Relaxed structures: KGaSnS4

In KGaSnS4, every Sn atom was replaced by Si or Pb. Each began in the structure of KGaSnS4, and the atoms and the lattice relaxed within its symmetry.

KGaSnS4 (I-4), relaxed in PBEsol (GPAW):
{"group": "I-4", "cell": {"a": 6.737, "c": 8.571}, "sites": [["Ga", "2d", 0, 0.5, 0.75], ["K", "2a", 0, 0, 0], ["S", "8g", 0.1822, 0.7639, 0.6549], ["Sn", "2b", 0, 0, 0.5]]}

KGaSnS4 (I-4), relaxed in BEEF-vdW (VASP):
{"group": "I-4", "cell": {"a": 6.842, "c": 8.901}, "sites": [["Ga", "2d", 0, 0.5, 0.75], ["K", "2a", 0, 0, 0], ["S", "8g", 0.176, 0.7611, 0.6518], ["Sn", "2b", 0, 0, 0.5]]}

KGaSnS4 (I-4), relaxed in SCAN (GPAW):
{"group": "I-4", "cell": {"a": 6.76, "c": 8.623}, "sites": [["Ga", "2d", 0, 0.5, 0.75], ["K", "2a", 0, 0, 0], ["S", "8g", 0.1787, 0.7621, 0.6524], ["Sn", "2b", 0, 0, 0.5]]}

KGaSnS4 (I-4), relaxed in HSE06 (VASP):
{"group": "I-4", "cell": {"a": 6.758, "c": 8.843}, "sites": [["Ga", "2d", 0, 0.5, 0.75], ["K", "2a", 0, 0, 0], ["S", "8g", 0.1737, 0.7602, 0.6498], ["Sn", "2b", 0, 0, 0.5]]}

KGaSnS4 (I-4), relaxed in PBEsol+D3(BJ) (SIESTA):
{"group": "I-4", "cell": {"a": 6.637, "c": 8.23}, "sites": [["Ga", "2d", 0, 0.5, 0.75], ["K", "2a", 0, 0, 0], ["S", "8g", 0.1951, 0.7693, 0.6648], ["Sn", "2b", 0, 0, 0.5]]}

KGaSiS4 (I-4), relaxed in PBEsol (GPAW):
{"group": "I-4", "cell": {"a": 6.501, "c": 8.135}, "sites": [["Ga", "2d", 0, 0.5, 0.75], ["K", "2a", 0, 0, 0], ["S", "8g", 0.1717, 0.7834, 0.6432], ["Si", "2b", 0, 0, 0.5]]}

KGaSiS4 (I-4), relaxed in BEEF-vdW (VASP):
{"group": "I-4", "cell": {"a": 6.576, "c": 8.384}, "sites": [["Ga", "2d", 0, 0.5, 0.75], ["K", "2a", 0, 0, 0], ["S", "8g", 0.1653, 0.7827, 0.6405], ["Si", "2b", 0, 0, 0.5]]}

KGaSiS4 (I-4), relaxed in SCAN (GPAW):
{"group": "I-4", "cell": {"a": 6.512, "c": 8.181}, "sites": [["Ga", "2d", 0, 0.5, 0.75], ["K", "2a", 0, 0, 0], ["S", "8g", 0.1682, 0.7822, 0.6419], ["Si", "2b", 0, 0, 0.5]]}

KGaSiS4 (I-4), relaxed in HSE06 (VASP):
{"group": "I-4", "cell": {"a": 6.512, "c": 8.324}, "sites": [["Ga", "2d", 0, 0.5, 0.75], ["K", "2a", 0, 0, 0], ["S", "8g", 0.1637, 0.7806, 0.6402], ["Si", "2b", 0, 0, 0.5]]}

KGaPbS4 (I-4), relaxed in PBEsol (GPAW):
{"group": "I-4", "cell": {"a": 6.827, "c": 8.73}, "sites": [["Ga", "2d", 0, 0.5, 0.75], ["K", "2a", 0, 0, 0], ["Pb", "2b", 0, 0, 0.5], ["S", "8g", 0.1851, 0.7568, 0.659]]}

KGaPbS4 (I-4), relaxed in BEEF-vdW (VASP):
{"group": "I-4", "cell": {"a": 6.95, "c": 9.104}, "sites": [["Ga", "2d", 0, 0.5, 0.75], ["K", "2a", 0, 0, 0], ["Pb", "2b", 0, 0, 0.5], ["S", "8g", 0.1793, 0.7522, 0.6561]]}

KGaPbS4 (I-4), relaxed in SCAN (GPAW):
{"group": "I-4", "cell": {"a": 6.851, "c": 8.759}, "sites": [["Ga", "2d", 0, 0.5, 0.75], ["K", "2a", 0, 0, 0], ["Pb", "2b", 0, 0, 0.5], ["S", "8g", 0.1823, 0.7551, 0.6572]]}

KGaPbS4 (I-4), relaxed in HSE06 (VASP):
{"group": "I-4", "cell": {"a": 6.844, "c": 9.006}, "sites": [["Ga", "2d", 0, 0.5, 0.75], ["K", "2a", 0, 0, 0], ["Pb", "2b", 0, 0, 0.5], ["S", "8g", 0.1768, 0.7534, 0.6535]]}

KGaPbS4 (I-4), relaxed in PBEsol+D3(BJ) (SIESTA):
{"group": "I-4", "cell": {"a": 6.71, "c": 8.358}, "sites": [["Ga", "2d", 0, 0.5, 0.75], ["K", "2a", 0, 0, 0], ["Pb", "2b", 0, 0, 0.5], ["S", "8g", 0.1994, 0.7624, 0.6706]]}

KGaPbS4 (I-4), held on the lattice of KGaSnS4, relaxed in r2SCAN (VASP):
{"group": "I-4", "cell": {"a": 6.772, "c": 8.668}, "sites": [["Ga", "2d", 0, 0.5, 0.75], ["K", "2a", 0, 0, 0], ["Pb", "2b", 0, 0, 0.5], ["S", "8g", 0.1865, 0.7562, 0.6602]]}

KGaPbS4 (I-4), held on the lattice of KGaSnS4, relaxed in PBEsol (GPAW):
{"group": "I-4", "cell": {"a": 6.737, "c": 8.572}, "sites": [["Ga", "2d", 0, 0.5, 0.75], ["K", "2a", 0, 0, 0], ["Pb", "2b", 0, 0, 0.5], ["S", "8g", 0.1916, 0.76, 0.6627]]}

KGaPbS4 (I-4), held on the lattice of KGaSnS4, relaxed in BEEF-vdW (VASP):
{"group": "I-4", "cell": {"a": 6.842, "c": 8.9}, "sites": [["Ga", "2d", 0, 0.5, 0.75], ["K", "2a", 0, 0, 0], ["Pb", "2b", 0, 0, 0.5], ["S", "8g", 0.1865, 0.7559, 0.66]]}

KGaPbS4 (I-4), held on the lattice of KGaSnS4, relaxed in SCAN (GPAW):
{"group": "I-4", "cell": {"a": 6.76, "c": 8.621}, "sites": [["Ga", "2d", 0, 0.5, 0.75], ["K", "2a", 0, 0, 0], ["Pb", "2b", 0, 0, 0.5], ["S", "8g", 0.1884, 0.7583, 0.6606]]}

KGaPbS4 (I-4), held on the lattice of KGaSnS4, relaxed in HSE06 (VASP):
{"group": "I-4", "cell": {"a": 6.757, "c": 8.846}, "sites": [["Ga", "2d", 0, 0.5, 0.75], ["K", "2a", 0, 0, 0], ["Pb", "2b", 0, 0, 0.5], ["S", "8g", 0.1829, 0.7563, 0.6568]]}
